Relaxed crystal structures

HfSnWSe6 (P-31m), relaxed in r2SCAN+rVV10:
{"group": "P-31m", "cell": {"a": 6.565, "c": 11.992}, "sites": [["Hf", "2c", "1/3", "2/3", 0], ["Sn", "1a", 0, 0, 0], ["Sn", "1b", 0, 0, 0.5], ["W", "2d", "1/3", "2/3", 0.5], ["Se", "6k", 0.3389, 0, 0.1308], ["Se", "6k", 0.3712, 0, 0.6233]]}

HfSnWSe6 (P3m1), relaxed in r2SCAN+rVV10:
{"group": "P3m1", "cell": {"a": 3.61, "c": 18.997}, "sites": [["W", "1a", 0, 0, 0], ["Se", "1b", "1/3", "2/3", 0.0825], ["Se", "1b", "1/3", "2/3", 0.9174], ["Hf", "1a", 0, 0, 0.3288], ["Se", "1c", "2/3", "1/3", 0.2436], ["Se", "1b", "1/3", "2/3", 0.414], ["Sn", "1b", "1/3", "2/3", 0.6663], ["Se", "1c", "2/3", "1/3", 0.5798], ["Se", "1a", 0, 0, 0.7529]]}

HfSnWSe6 (P2), relaxed in r2SCAN+rVV10:
{"group": "P2", "cell": {"a": 6.598, "b": 11.36, "c": 25.611, "beta": 87.54}, "sites": [["W", "1a", 0, 0, 0], ["W", "1c", 0.5, 0.0016, 0], ["W", "1a", 0, 0.5016, 0], ["W", "1c", 0.5, 0.5, 0], ["W", "2e", 0.2492, 0.2511, -0.0001], ["W", "2e", 0.2508, 0.7511, 0.0001], ["Se", "2e", -0.0104, 0.1667, 0.0652], ["Se", "2e", 0.4896, 0.1689, 0.0651], ["Se", "2e", 0.2376, 0.4178, 0.0652], ["Se", "2e", 0.7398, 0.4178, 0.0655], ["Se", "2e", -0.0105, 0.6688, 0.0652], ["Se", "2e", 0.4896, 0.6667, 0.0651], ["Se", "2e", 0.2398, 0.9178, 0.0655], ["Se", "2e", 0.7377, 0.9178, 0.0652], ["Sn", "2e", 0.2059, -0.0834, 0.2616], ["Sn", "2e", 0.7082, 0.4164, 0.2623], ["Hf", "2e", 0.2064, 0.2499, 0.2594], ["Hf", "2e", 0.2087, 0.583, 0.2593], ["Hf", "2e", 0.7052, 0.0833, 0.2601], ["Hf", "2e", 0.7077, 0.7499, 0.2595], ["Se", "2e", 0.533, -0.0839, 0.3214], ["Se", "2e", 0.5253, 0.2465, 0.322], ["Se", "2e", 0.529, 0.5863, 0.3213], ["Se", "2e", 0.0238, 0.0871, 0.3211], ["Se", "2e", 0.0406, 0.4169, 0.3213], ["Se", "2e", 0.0268, 0.7466, 0.3215], ["Se", "2e", 0.8824, -0.0828, 0.1993], ["Se", "2e", 0.8828, 0.2499, 0.1994], ["Se", "2e", 0.8859, 0.5837, 0.1993], ["Se", "2e", 0.3838, 0.084, 0.1991], ["Se", "2e", 0.3847, 0.4164, 0.1993], ["Se", "2e", 0.3849, 0.7495, 0.1991], ["Sn", "1b", 0, 0.001, 0.5], ["Sn", "1d", 0.5, 0.0003, 0.5], ["Sn", "1b", 0, 0.5026, 0.5], ["Sn", "1d", 0.5, 0.5033, 0.5], ["Se", "2e", 0.2604, 0.118, 0.445], ["Se", "2e", 0.7601, 0.8836, 0.4446], ["Se", "2e", 0.2581, 0.621, 0.4452], ["Se", "2e", 0.758, 0.3852, 0.445]]}

Hf2SnW2Se10 (P312), no spin, relaxed in r2SCAN+rVV10:
{"group": "P312", "cell": {"a": 6.578, "c": 19.701}, "sites": [["Hf", "2g", 0, 0, 0.3425], ["Hf", "2h", "1/3", "2/3", 0.3409], ["Sn", "2i", "2/3", "1/3", 0.3413], ["W", "1e", "2/3", "1/3", 0], ["W", "3j", 0.1664, 0.8336, 0], ["Se", "2g", 0, 0, 0.0851], ["Se", "6l", 0.0001, 0.4993, 0.9153], ["Se", "6l", 0.0038, 0.3314, 0.2621], ["Se", "6l", 0.0052, 0.3347, 0.5791]]}

HfSnWSe6 (P1), relaxed in r2SCAN+rVV10:
{"group": "P1", "cell": {"a": 6.583, "b": 6.581, "c": 47.632, "alpha": 89.8, "beta": 89.5, "gamma": 119.99}, "sites": [["W", "1a", 0, 0, 0], ["W", "1a", 0.5007, 0.0015, 0], ["W", "1a", 0.0015, 0.5012, 0], ["W", "1a", 0.5004, 0.5011, 0.0001], ["Se", "1a", 0.1635, 0.3309, 0.0351], ["Se", "1a", 0.6643, 0.3323, 0.0351], ["Se", "1a", 0.164, 0.8317, 0.035], ["Se", "1a", 0.6634, 0.8317, 0.0351], ["Se", "1a", 0.1704, 0.3354, 0.965], ["Se", "1a", 0.672, 0.3384, 0.9651], ["Se", "1a", 0.1713, 0.8371, 0.9649], ["Se", "1a", 0.6697, 0.8369, 0.965], ["W", "1a", 0.1541, 0.3236, 0.1381], ["W", "1a", 0.6534, 0.3238, 0.138], ["W", "1a", 0.1526, 0.8232, 0.1381], ["W", "1a", 0.6537, 0.8247, 0.1381], ["Se", "1a", -0.0098, -0.0069, 0.103], ["Se", "1a", 0.4896, -0.0069, 0.103], ["Se", "1a", -0.0097, 0.4926, 0.103], ["Se", "1a", 0.4908, 0.4938, 0.103], ["Se", "1a", -0.0168, -0.0122, 0.1732], ["Se", "1a", 0.4818, -0.0122, 0.173], ["Se", "1a", -0.0167, 0.4865, 0.173], ["Se", "1a", 0.4846, 0.4893, 0.173], ["Hf", "1a", -0.0259, -0.0214, 0.2784], ["Hf", "1a", 0.3075, 0.6453, 0.2779], ["Hf", "1a", 0.6408, 0.312, 0.2778], ["Se", "1a", 0.6456, -0.0192, 0.2457], ["Se", "1a", -0.0224, 0.6495, 0.2457], ["Se", "1a", 0.309, 0.3128, 0.2457], ["Se", "1a", 0.3055, -0.0236, 0.3103], ["Se", "1a", -0.0292, 0.3106, 0.3103], ["Se", "1a", 0.6365, 0.6417, 0.3103], ["Hf", "1a", -0.0388, -0.0311, 0.4076], ["Hf", "1a", 0.2945, 0.6356, 0.4075], ["Hf", "1a", 0.6278, 0.3023, 0.4075], ["Se", "1a", 0.6313, -0.0287, 0.3752], ["Se", "1a", -0.0356, 0.6382, 0.3752], ["Se", "1a", 0.2976, 0.3045, 0.3752], ["Se", "1a", 0.2915, -0.0335, 0.4398], ["Se", "1a", -0.0421, 0.3001, 0.4398], ["Se", "1a", 0.6243, 0.6329, 0.4398], ["Sn", "1a", -0.0519, -0.0409, 0.5377], ["Hf", "1a", 0.2815, 0.6257, 0.5377], ["Hf", "1a", 0.6148, 0.2925, 0.5378], ["Se", "1a", 0.6131, -0.0384, 0.505], ["Se", "1a", -0.0486, 0.6233, 0.505], ["Se", "1a", 0.2898, 0.2999, 0.505], ["Se", "1a", 0.283, -0.0434, 0.5705], ["Se", "1a", -0.0552, 0.2946, 0.5706], ["Se", "1a", 0.6067, 0.6187, 0.5706], ["Sn", "1a", -0.068, -0.0535, 0.6687], ["Sn", "1a", 0.2655, 0.606, 0.6687], ["Sn", "1a", 0.6081, 0.2876, 0.6686], ["Se", "1a", 0.6018, -0.0501, 0.6361], ["Se", "1a", -0.0594, 0.6186, 0.6353], ["Se", "1a", 0.272, 0.2811, 0.6354], ["Se", "1a", 0.261, -0.0579, 0.7017], ["Se", "1a", -0.0657, 0.2781, 0.7025], ["Se", "1a", 0.5981, 0.6062, 0.7026], ["Sn", "1a", 0.1637, 0.8623, 0.7633], ["Se", "1a", 0.5832, 0.2482, 0.7683], ["Se", "1a", 0.585, 0.8976, 0.7601], ["Sn", "1a", -0.0914, 0.541, 0.8589], ["Sn", "1a", 0.2408, 0.2132, 0.859], ["Sn", "1a", 0.5827, 0.8747, 0.8588], ["Se", "1a", 0.5804, 0.549, 0.8251], ["Se", "1a", -0.0825, 0.2148, 0.8252], ["Se", "1a", 0.2425, 0.8768, 0.8259], ["Se", "1a", 0.2415, 0.5433, 0.8924], ["Se", "1a", -0.091, 0.8729, 0.8925], ["Se", "1a", 0.5705, 0.2015, 0.8915]]}

HfSnWSe6 (P1), relaxed in r2SCAN+rVV10:
{"group": "P1", "cell": {"a": 6.581, "b": 11.379, "c": 25.699, "alpha": 88.03, "beta": 92.39, "gamma": 90}, "sites": [["W", "1a", 0, 0, 0], ["W", "1a", 0.5009, -0.0007, 0.0001], ["W", "1a", 0.0009, 0.4993, 0.0001], ["W", "1a", 0.5, 0.5, 0], ["W", "1a", 0.251, 0.2493, 0], ["W", "1a", 0.7499, 0.25, 0.0001], ["W", "1a", 0.2499, 0.75, 0.0002], ["W", "1a", 0.751, 0.7493, 0], ["Se", "1a", 0.01, 0.1617, 0.065], ["Se", "1a", 0.5112, 0.1609, 0.0653], ["Se", "1a", 0.2618, 0.4107, 0.065], ["Se", "1a", 0.7611, 0.412, 0.0651], ["Se", "1a", 0.0112, 0.6609, 0.0654], ["Se", "1a", 0.51, 0.6617, 0.065], ["Se", "1a", 0.2611, 0.912, 0.0651], ["Se", "1a", 0.7618, 0.9107, 0.065], ["Se", "1a", -0.0102, 0.1722, 0.935], ["Se", "1a", 0.4906, 0.1707, 0.9351], ["Se", "1a", 0.2401, 0.4211, 0.9347], ["Se", "1a", 0.7389, 0.4217, 0.9351], ["Se", "1a", -0.0094, 0.6707, 0.9351], ["Se", "1a", 0.4898, 0.6722, 0.9351], ["Se", "1a", 0.2388, 0.9217, 0.9351], ["Se", "1a", 0.7401, 0.9211, 0.9348], ["Hf", "1a", 0.0328, -0.0327, 0.2597], ["Hf", "1a", 0.0317, 0.3011, 0.2596], ["Hf", "1a", 0.0337, 0.6344, 0.2611], ["Hf", "1a", 0.5319, 0.1344, 0.2605], ["Hf", "1a", 0.5327, 0.4681, 0.2596], ["Hf", "1a", 0.5334, 0.801, 0.2601], ["Se", "1a", 0.6885, -0.0274, 0.2002], ["Se", "1a", 0.6884, 0.3054, 0.1999], ["Se", "1a", 0.6921, 0.6393, 0.2003], ["Se", "1a", 0.1906, 0.1386, 0.2], ["Se", "1a", 0.1884, 0.4736, 0.2002], ["Se", "1a", 0.1899, 0.8047, 0.2002], ["Se", "1a", 0.3753, -0.0373, 0.3204], ["Se", "1a", 0.3739, 0.2974, 0.3196], ["Se", "1a", 0.3776, 0.6297, 0.3204], ["Se", "1a", 0.8753, 0.1293, 0.3195], ["Se", "1a", 0.8752, 0.4623, 0.3204], ["Se", "1a", 0.8762, 0.7969, 0.3204], ["Sn", "1a", 0.0371, 0.0024, 0.498], ["Hf", "1a", 0.5371, 0.083, 0.498], ["Hf", "1a", 0.0371, 0.3155, 0.498], ["Sn", "1a", 0.537, 0.3962, 0.498], ["Se", "1a", 0.734, 0.9172, 0.4522], ["Se", "1a", 0.3401, 0.9103, 0.544], ["Se", "1a", 0.217, 0.1457, 0.435], ["Se", "1a", 0.8572, 0.136, 0.5611], ["Se", "1a", 0.7169, 0.2625, 0.435], ["Se", "1a", 0.3571, 0.2528, 0.5611], ["Se", "1a", 0.234, 0.4883, 0.4521], ["Se", "1a", 0.8401, 0.4811, 0.5439], ["Sn", "1a", 0.0407, -0.0701, 0.7373], ["Sn", "1a", 0.0424, 0.2644, 0.7375], ["Sn", "1a", 0.0413, 0.5973, 0.7371], ["Sn", "1a", 0.5424, 0.097, 0.7376], ["Sn", "1a", 0.5407, 0.4317, 0.7373], ["Sn", "1a", 0.5413, 0.7641, 0.7371], ["Se", "1a", 0.6978, -0.0649, 0.6751], ["Se", "1a", 0.7002, 0.2697, 0.6762], ["Se", "1a", 0.6966, 0.6029, 0.6754], ["Se", "1a", 0.2004, 0.1011, 0.6761], ["Se", "1a", 0.1978, 0.4361, 0.675], ["Se", "1a", 0.1965, 0.7681, 0.6755], ["Se", "1a", 0.3859, -0.0747, 0.7991], ["Se", "1a", 0.3841, 0.2602, 0.7992], ["Se", "1a", 0.3846, 0.5922, 0.7992], ["Se", "1a", 0.8847, 0.0917, 0.7993], ["Se", "1a", 0.8859, 0.4265, 0.7991], ["Se", "1a", 0.884, 0.7596, 0.7991]]}

HfSnWSe6 (P-1), relaxed in r2SCAN+rVV10:
{"group": "P-1", "cell": {"a": 6.573, "b": 5.877, "c": 45.587, "alpha": 86.58, "beta": 89.05, "gamma": 90.26}, "sites": [["W", "2i", 0.2415, 0.7991, 0.0719], ["W", "2i", 0.7409, 0.7989, 0.0718], ["W", "2i", -0.0077, 0.2995, 0.0717], ["W", "2i", 0.491, 0.2987, 0.0719], ["Se", "2i", 0.2459, 0.1471, 0.0355], ["Se", "2i", 0.7453, 0.1475, 0.0356], ["Se", "2i", -0.0047, 0.648, 0.0355], ["Se", "2i", 0.4951, 0.6467, 0.0356], ["Se", "2i", 0.2363, 0.1133, 0.1081], ["Se", "2i", 0.7385, 0.1143, 0.1081], ["Se", "2i", -0.0138, 0.6144, 0.108], ["Se", "2i", 0.4866, 0.6131, 0.1083], ["Hf", "2i", 0.2524, 0.0096, 0.4792], ["Se", "2i", 0.5861, 0.2703, 0.4793], ["Se", "2i", 0.9187, 0.7488, 0.4793], ["Hf", "2i", 0.7573, 0.0287, 0.4382], ["Se", "2i", 0.091, 0.2893, 0.4379], ["Se", "2i", 0.4236, 0.7682, 0.4379], ["Hf", "2i", 0.2622, 0.048, 0.3963], ["Se", "2i", 0.5951, 0.3098, 0.3967], ["Se", "2i", 0.9292, 0.7858, 0.3967], ["Hf", "2i", 0.767, 0.0666, 0.3561], ["Se", "2i", 0.0992, 0.3276, 0.355], ["Se", "2i", 0.4349, 0.8069, 0.355], ["Sn", "2i", 0.2721, 0.0874, 0.3114], ["Se", "2i", 0.6063, 0.3512, 0.3135], ["Se", "2i", 0.9375, 0.8216, 0.3135], ["Sn", "2i", 0.7769, 0.106, 0.2718], ["Se", "2i", 0.1091, 0.3671, 0.2686], ["Se", "2i", 0.4458, 0.8467, 0.2687], ["Sn", "2i", 0.2829, 0.1267, 0.2233], ["Se", "2i", 0.6049, 0.4046, 0.2287], ["Se", "2i", 0.9578, 0.8467, 0.2287], ["Sn", "2i", 0.7865, 0.1433, 0.1927], ["Se", "2i", 0.0978, 0.3766, 0.1791], ["Se", "2i", 0.4799, 0.923, 0.1786]]}

SnSe2 (C2/m), no spin, relaxed in r2SCAN+rVV10:
{"group": "C2/m", "cell": {"a": 7.326, "b": 11.294, "c": 9.963, "beta": 98.01}, "sites": [["Sn", "8j", 0.0717, 0.1884, 0.2097], ["Se", "4g", 0, 0.3187, 0], ["Se", "4i", 0.2334, 0, 0.1484], ["Se", "8j", 0.1913, 0.1755, 0.6505]]}

HfSnWSe6 (P1), relaxed in r2SCAN+rVV10:
{"group": "P1", "cell": {"a": 6.614, "b": 6.584, "c": 48.276, "alpha": 88.55, "beta": 91.05, "gamma": 120.15}, "sites": [["W", "1a", 0, 0, 0], ["W", "1a", 0.4996, 0, 0], ["W", "1a", -0.0004, 0.4998, 0], ["W", "1a", 0.4995, 0.4998, 0.0001], ["Se", "1a", 0.1681, 0.328, 0.0346], ["Se", "1a", 0.6684, 0.3279, 0.0346], ["Se", "1a", 0.1685, 0.8281, 0.0345], ["Se", "1a", 0.6686, 0.8286, 0.0345], ["Se", "1a", 0.165, 0.3393, 0.9656], ["Se", "1a", 0.6643, 0.3395, 0.9656], ["Se", "1a", 0.1645, 0.8389, 0.9653], ["Se", "1a", 0.6648, 0.8388, 0.9656], ["W", "1a", 0.1742, 0.3111, 0.1361], ["W", "1a", 0.6736, 0.3113, 0.1361], ["W", "1a", 0.1727, 0.8107, 0.1361], ["W", "1a", 0.6738, 0.8122, 0.1361], ["Se", "1a", 0.0048, -0.017, 0.1016], ["Se", "1a", 0.5041, -0.017, 0.1016], ["Se", "1a", 0.0049, 0.4825, 0.1016], ["Se", "1a", 0.5054, 0.4837, 0.1016], ["Se", "1a", 0.0086, -0.0279, 0.1707], ["Se", "1a", 0.5071, -0.0279, 0.1706], ["Se", "1a", 0.0086, 0.4707, 0.1706], ["Se", "1a", 0.51, 0.4736, 0.1706], ["Hf", "1a", 0.0148, -0.0449, 0.2745], ["Hf", "1a", 0.3481, 0.6219, 0.274], ["Hf", "1a", 0.6815, 0.2886, 0.2739], ["Se", "1a", 0.6818, -0.04, 0.2423], ["Se", "1a", 0.0137, 0.6287, 0.2423], ["Se", "1a", 0.3451, 0.292, 0.2423], ["Se", "1a", 0.3507, -0.0497, 0.3059], ["Se", "1a", 0.016, 0.2846, 0.3059], ["Se", "1a", 0.6817, 0.6156, 0.3059], ["Hf", "1a", 0.0201, -0.0651, 0.4019], ["Hf", "1a", 0.3534, 0.6016, 0.4018], ["Hf", "1a", 0.6867, 0.2683, 0.4018], ["Se", "1a", 0.6856, -0.06, 0.37], ["Se", "1a", 0.0188, 0.6068, 0.37], ["Se", "1a", 0.3519, 0.2731, 0.37], ["Se", "1a", 0.355, -0.0701, 0.4336], ["Se", "1a", 0.0214, 0.2635, 0.4336], ["Se", "1a", 0.6878, 0.5963, 0.4336], ["Sn", "1a", 0.0256, -0.0854, 0.5302], ["Hf", "1a", 0.3589, 0.5814, 0.5303], ["Hf", "1a", 0.6921, 0.2478, 0.5303], ["Se", "1a", 0.686, -0.0803, 0.4979], ["Se", "1a", 0.0241, 0.5818, 0.4979], ["Se", "1a", 0.362, 0.2576, 0.4979], ["Se", "1a", 0.3648, -0.0905, 0.5626], ["Se", "1a", 0.027, 0.2472, 0.5626], ["Se", "1a", 0.6893, 0.5718, 0.5626], ["Sn", "1a", 0.0303, -0.1059, 0.6596], ["Sn", "1a", 0.3649, 0.5611, 0.6598], ["Sn", "1a", 0.6979, 0.227, 0.6598], ["Se", "1a", 0.6952, -0.1007, 0.6268], ["Se", "1a", 0.0298, 0.5654, 0.627], ["Se", "1a", 0.3637, 0.2331, 0.627], ["Se", "1a", 0.3665, -0.1111, 0.6925], ["Se", "1a", 0.0305, 0.2201, 0.6925], ["Se", "1a", 0.6992, 0.5576, 0.6925], ["Se", "1a", 0.0508, 0.5588, 0.7552], ["Se", "1a", 0.371, 0.199, 0.7552], ["Sn", "1a", 0.7126, 0.5152, 0.783], ["Sn", "1a", 0.0719, 0.2338, 0.783], ["Se", "1a", 0.6653, -0.1249, 0.7796], ["Se", "1a", 0.2326, 0.4875, 0.8264], ["Se", "1a", 0.6129, 0.2479, 0.8265], ["Se", "1a", 0.1355, -0.1367, 0.8545], ["Sn", "1a", 0.1252, 0.225, 0.8699], ["Sn", "1a", 0.761, 0.4969, 0.8699], ["Se", "1a", 0.7964, 0.1865, 0.8992], ["Se", "1a", 0.4663, 0.5273, 0.8991]]}

HfSnWSe6 (P21/m), relaxed in r2SCAN+rVV10:
{"group": "P2_1/m", "cell": {"a": 19.07, "b": 3.613, "c": 6.345, "beta": 88.83}, "sites": [["W", "2e", 0.0595, 0.25, 0.0108], ["Hf", "2e", 0.2336, 0.75, 0.0087], ["Sn", "2e", 0.4123, 0.25, 0.0075], ["Se", "2e", 0.1772, 0.25, 0.2601], ["Se", "2e", 0.9726, 0.25, 0.7229], ["Se", "2e", 0.1232, 0.75, 0.7688], ["Se", "2e", 0.3509, 0.75, 0.2564], ["Se", "2e", 0.2949, 0.25, 0.7585], ["Se", "2e", 0.5292, 0.25, 0.2506]]}

HfSnWSe6 (P-1), relaxed in r2SCAN+rVV10:
{"group": "P-1", "cell": {"a": 6.395, "b": 7.246, "c": 19.354, "alpha": 100.24, "beta": 90.86, "gamma": 90.1}, "sites": [["Hf", "2i", 0.2427, 0.2405, 0.3755], ["Hf", "2i", 0.2528, 0.5891, 0.5429], ["Sn", "2i", 0.2318, 0.8894, 0.2064], ["Sn", "2i", 0.2602, 0.9404, 0.716], ["W", "2i", 0.2852, 0.2922, 0.9001], ["W", "2i", 0.2986, 0.5452, 0.0258], ["Se", "2i", 0.0681, 0.2599, 0.0026], ["Se", "2i", 0.0736, 0.5675, 0.1449], ["Se", "2i", 0.0781, 0.8957, 0.3333], ["Se", "2i", 0.0829, 0.2486, 0.5013], ["Se", "2i", 0.0921, 0.5959, 0.6701], ["Se", "2i", 0.1111, 0.9617, 0.8468], ["Se", "2i", 0.3939, 0.232, 0.2453], ["Se", "2i", 0.4094, 0.2845, 0.7682], ["Se", "2i", 0.4119, 0.578, 0.415], ["Se", "2i", 0.4156, 0.8915, 0.0722], ["Se", "2i", 0.4208, 0.9286, 0.5848], ["Se", "2i", 0.4349, 0.6176, 0.9123]]}
